Relaxed crystal structures

W2CuSn (P-3m1), relaxed in r2SCAN:
{"group": "P-3m1", "cell": {"a": 4.41, "c": 76.175}, "sites": [["W", "2d", "2/3", "1/3", 0.0061], ["W", "2c", 0, 0, 0.0183], ["W", "2d", "1/3", "2/3", 0.0304], ["W", "2d", "2/3", "1/3", 0.0427], ["W", "2c", 0, 0, 0.0548], ["W", "2d", "1/3", "2/3", 0.0671], ["W", "2d", "2/3", "1/3", 0.0792], ["W", "2c", 0, 0, 0.0915], ["W", "2d", "1/3", "2/3", 0.1035], ["W", "2d", "2/3", "1/3", 0.1158], ["W", "2c", 0, 0, 0.1279], ["W", "2d", "1/3", "2/3", 0.1402], ["W", "2d", "2/3", "1/3", 0.1523], ["W", "2c", 0, 0, 0.1645], ["W", "2d", "1/3", "2/3", 0.1769], ["W", "2d", "2/3", "1/3", 0.1886], ["W", "2c", 0, 0, 0.2012], ["W", "2d", "1/3", "2/3", 0.2122], ["Cu", "2d", "2/3", "1/3", 0.2234], ["Cu", "2c", 0, 0, 0.2352], ["Cu", "2d", "1/3", "2/3", 0.2837], ["Cu", "2d", "1/3", "2/3", 0.316], ["Cu", "2d", "1/3", "2/3", 0.3478], ["Cu", "2d", "1/3", "2/3", 0.3797], ["Cu", "2d", "1/3", "2/3", 0.4116], ["Cu", "2d", "1/3", "2/3", 0.4436], ["Cu", "2d", "1/3", "2/3", 0.476], ["Sn", "2d", "1/3", "2/3", 0.2485], ["Sn", "2c", 0, 0, 0.2721], ["Sn", "2d", "2/3", "1/3", 0.301], ["Sn", "2c", 0, 0, 0.3325], ["Sn", "2d", "2/3", "1/3", 0.3639], ["Sn", "2c", 0, 0, 0.3956], ["Sn", "2d", "2/3", "1/3", 0.4272], ["Sn", "2c", 0, 0, 0.4584], ["Sn", "2d", "2/3", "1/3", 0.4878]]}
